Relaxed surfaces of BaSiTeSe2 (Pnma)

Miller indices refer to the conventional cell with roughly a = 6.4 Å, b = 14.3 Å, c = 6.5 Å. A slab's termination, or an adsorbate's site, needn't be the most stable one. Unless it was free, the lattice is the bulk crystal's, which may come from another functional.

A (001) slab (8 Ba, 16 Se, 8 Si and 8 Te atoms), relaxed in r2SCAN:
40
Lattice="6.3637 0 0 0 14.4629 0 0 0 26.8295" pbc="T T F"
Te 0.058 3.616 7.358
Si 4.229 3.616 8.287
Se 3.03 8.804 8.462
Se 3.03 12.89 8.462
Ba 0.016 0.125 8.644
Ba 0.016 7.107 8.644
Te 6.219 10.847 8.623
Se 3.334 1.644 8.669
Se 3.334 5.587 8.669
Si 2.376 10.847 9.17
Si 5.535 10.847 11.08
Se 0.099 1.575 11.647
Se 0.099 5.656 11.647
Te 3.038 10.847 11.64
Ba 3.164 7.269 11.762
Se 6.237 8.804 11.801
Se 6.237 12.89 11.801
Ba 3.164 14.426 11.762
Te 3.298 3.616 12.017
Si 0.768 3.616 12.366
Si 3.95 3.616 14.464
Te 0.116 3.616 14.813
Se 3.055 8.804 15.029
Se 3.055 12.89 15.029
Ba 6.346 7.269 15.067
Ba 6.346 14.426 15.067
Se 3.281 1.575 15.183
Se 3.281 5.656 15.183
Te 6.22 10.847 15.189
Si 2.353 10.847 15.75
Si 5.558 10.847 17.659
Ba 3.198 0.125 18.185
Se 0.152 1.644 18.161
Se 0.152 5.587 18.161
Ba 3.198 7.107 18.185
Te 3.038 10.847 18.206
Se 6.212 8.804 18.367
Se 6.212 12.89 18.367
Si 1.047 3.616 18.543
Te 3.239 3.616 19.472

A (001) slab (8 Ba, 16 Se, 8 Si and 8 Te atoms), relaxed in r2SCAN with the first 10 atoms held:
40
Lattice="6.3637 0 0 0 14.4629 0 0 0 29.0051" pbc="T T F"
Si 3.957 3.616 13.877
Te 0.117 3.616 14.323
Se 3.081 8.8 14.419
Se 3.081 12.894 14.419
Ba 0 0 14.503
Ba 0 7.231 14.503
Se 3.283 1.568 14.586
Se 3.283 5.663 14.586
Te 6.246 10.847 14.682
Si 2.407 10.847 15.128
Se 3.426 12.33 7.68
Se 3.054 8.361 8.169
Te 6.363 11.044 8.218
Ba 6.277 7.64 8.405
Si 2.513 10.6 8.678
Si 5.656 10.903 10.669
Ba 3.119 14.262 10.94
Se 0.114 1.584 11.009
Se 0.109 5.634 11.094
Te 3.149 10.78 11.138
Te 3.281 3.58 11.4
Se 6.325 8.826 11.389
Ba 3.153 7.269 11.509
Se 6.28 12.89 11.509
Si 0.75 3.554 11.836
Si 5.613 10.786 17.169
Ba 3.21 0.038 17.497
Se 0.083 5.658 17.496
Se 0.039 1.595 17.616
Te 3.083 10.811 17.605
Te 3.215 3.549 17.867
Se 6.255 12.865 17.911
Se 6.249 8.815 17.996
Ba 3.244 7.031 18.065
Si 0.707 3.672 18.336
Si 3.851 3.368 20.327
Ba 0.087 0.409 20.6
Se 3.31 1.13 20.836
Te 0.001 3.812 20.787
Se 2.938 5.098 21.325

A (011) slab (16 Ba, 32 Se, 16 Si and 16 Te atoms), relaxed in r2SCAN with the first 28 atoms held:
80
Lattice="12.7274 0 0 0 15.864 0 0 0 27.6858" pbc="T T F"
Si 3.957 3.039 11.787
Si 10.321 3.039 11.787
Si 5.589 10.971 11.787
Si 11.952 10.971 11.787
Te 0.117 3.223 12.193
Te 6.481 3.223 12.193
Te 3.065 11.155 12.193
Te 9.428 11.155 12.193
Se 3.283 1.464 13.275
Se 9.647 1.464 13.275
Se 6.263 9.396 13.275
Se 12.626 9.396 13.275
Ba 0 0 13.843
Ba 6.364 0 13.843
Ba 3.182 7.932 13.843
Ba 9.546 7.932 13.843
Se 0.101 6.468 14.411
Se 6.465 6.468 14.411
Se 3.081 14.4 14.411
Se 9.444 14.4 14.411
Te 3.299 4.709 15.492
Te 9.663 4.709 15.492
Te 6.246 12.641 15.492
Te 12.61 12.641 15.492
Si 0.775 4.893 15.899
Si 7.139 4.893 15.899
Si 2.407 12.825 15.899
Si 8.77 12.825 15.899
Ba 9.674 5.094 8.349
Ba 6.235 13.026 8.349
Se 6.625 4.014 8.429
Se 9.285 11.946 8.429
Se 12.715 4.013 8.495
Se 3.195 11.945 8.495
Te 3.238 2.11 9.52
Te 12.671 10.042 9.52
Te 9.653 1.92 9.577
Te 6.256 9.852 9.577
Se 6.435 0.171 9.853
Si 0.707 2.363 9.88
Si 7.136 2.358 9.866
Se 9.474 8.103 9.853
Si 2.475 10.295 9.88
Si 8.774 10.29 9.866
Se 0.043 0.188 9.97
Se 3.139 8.12 9.97
Ba 6.234 6.512 10.931
Ba 0.292 6.574 10.903
Ba 9.675 14.444 10.931
Ba 2.89 14.506 10.903
Se 9.649 5.213 11.581
Se 6.26 13.145 11.581
Se 3.296 5.217 11.76
Se 12.613 13.149 11.76
Se 6.487 2.711 15.918
Se 9.422 10.643 15.918
Se 0.123 2.715 16.102
Se 3.059 10.647 16.102
Ba 3.491 1.458 16.739
Ba 12.418 9.39 16.739
Ba 9.409 1.296 16.811
Ba 6.501 9.228 16.811
Se 9.589 7.758 17.719
Se 6.321 15.69 17.719
Si 3.923 5.533 17.844
Si 10.304 5.609 17.78
Se 3.312 7.757 17.838
Si 5.605 13.541 17.78
Si 11.987 13.465 17.844
Se 12.597 15.689 17.838
Te 0.105 6.026 18.098
Te 3.077 13.958 18.098
Te 6.45 5.783 18.185
Te 9.459 13.715 18.185
Se 3.171 3.913 19.231
Se 9.805 3.943 19.22
Se 0.011 11.845 19.231
Se 6.104 11.875 19.22
Ba 0.097 2.846 19.325
Ba 3.085 10.778 19.325

A (101) slab (12 Ba, 24 Se, 12 Si and 12 Te atoms), relaxed in r2SCAN with the first 30 atoms held:
60
Lattice="9.1099 0 0 0 14.4629 0 0 0 29.4333" pbc="T T F"
Se 2.233 1.568 12.309
Si 3.212 3.616 12.322
Se 2.233 5.663 12.309
Se 6.908 1.568 12.426
Se 6.908 5.663 12.426
Se 6.647 8.8 12.454
Se 6.647 12.894 12.454
Se 2.212 8.8 12.571
Si 1.233 10.847 12.557
Se 2.212 12.894 12.571
Si 6.684 10.847 13.432
Te 4.508 3.616 14.507
Ba 0 0 14.717
Ba 4.555 0 14.717
Ba 0 7.231 14.717
Ba 4.555 7.231 14.717
Te 8.899 10.847 14.675
Te 0.21 3.616 14.758
Te 4.602 10.847 14.926
Si 2.426 3.616 16.002
Se 6.898 1.568 16.862
Si 7.876 3.616 16.876
Se 6.898 5.663 16.862
Se 2.463 1.568 16.98
Se 2.463 5.663 16.98
Se 2.202 8.8 17.007
Se 2.202 12.894 17.007
Se 6.877 8.8 17.124
Si 5.898 10.847 17.111
Se 6.877 12.894 17.124
Se 6.606 8.874 8.045
Se 6.606 12.821 8.045
Se 2.141 8.798 8.086
Se 2.141 12.896 8.086
Si 5.981 10.847 8.675
Si 2.148 10.847 8.982
Te 8.584 3.616 9.489
Te 4.638 3.616 10.19
Ba 9.014 7.304 10.257
Ba 4.404 7.426 10.279
Ba 4.404 14.269 10.279
Ba 9.014 14.39 10.257
Te 9.084 10.847 10.404
Te 4.276 10.847 10.499
Si 6.96 3.616 11.333
Si 2.15 10.847 18.1
Te 4.834 3.616 18.934
Te 0.026 3.616 19.029
Ba 0.096 0.073 19.176
Ba 4.706 0.194 19.154
Ba 4.706 7.037 19.154
Ba 0.096 7.159 19.176
Te 4.472 10.847 19.244
Te 0.526 10.847 19.944
Si 6.961 3.616 20.451
Si 3.129 3.616 20.758
Se 6.968 1.567 21.348
Se 6.968 5.665 21.348
Se 2.504 1.642 21.388
Se 2.504 5.589 21.388

A (111) slab (12 Ba, 24 Se, 12 Si and 12 Te atoms), relaxed in r2SCAN with the first 22 atoms held:
60
Lattice="9.1099 0 0 4.4454 15.1628 0 0 0 28.8303" pbc="T T F"
Ba 4.555 13.795 12.243
Ba 9.11 13.795 12.243
Se 11.311 7.706 12.728
Se 6.877 7.671 12.839
Te 9.173 2.144 13.13
Te 4.875 2.069 13.369
Si 5.898 9.627 13.441
Se 11.311 11.611 13.957
Se 6.877 11.576 14.069
Si 11.348 9.365 14.275
Ba 4.664 5.53 14.415
Ba 9.219 5.53 14.415
Si 7.091 1.695 14.555
Se 6.898 14.647 14.761
Se 11.573 14.612 14.873
Si 3.431 1.433 15.389
Te 4.454 8.991 15.461
Te 9.266 8.916 15.701
Se 2.452 3.39 15.991
Se 7.127 3.354 16.103
Ba 4.664 12.428 16.587
Ba 9.219 12.428 16.587
Te 3.938 3.996 8.231
Se 11.197 8.881 8.417
Ba 4.701 15.141 8.393
Se 6.746 8.86 8.481
Te 9.174 3.469 8.96
Se 11.29 12.71 9.44
Si 10.62 10.644 9.516
Se 6.712 12.811 9.502
Si 6.728 10.577 9.888
Si 2.447 3.2 9.988
Ba 4.497 6.891 10.184
Ba 9.037 6.999 10.29
Se 6.959 0.716 10.455
Se 2.466 0.949 10.468
Si 7.834 2.741 11.021
Te 8.907 10.369 11.326
Te 4.632 10.312 11.376
Se 6.831 4.699 11.639
Se 2.368 4.732 11.701
Se 2.495 6.35 17.2
Se 6.883 6.299 17.178
Te 0.378 0.758 17.431
Te 4.651 0.741 17.495
Si 10.618 8.323 17.811
Se 6.83 10.137 18.156
Se 11.561 10.348 18.299
Ba 9.376 4.115 18.549
Ba 4.766 4.123 18.637
Si 6.898 7.94 18.779
Si 2.489 0.439 18.914
Se 6.98 13.371 19.273
Si 7.935 0.42 19.351
Se 11.795 13.509 19.608
Te 9.221 7.671 19.843
Se 2.505 2.165 20.327
Se 7.219 2.184 20.375
Ba 4.831 10.843 20.43
Te 5.268 7.385 20.562
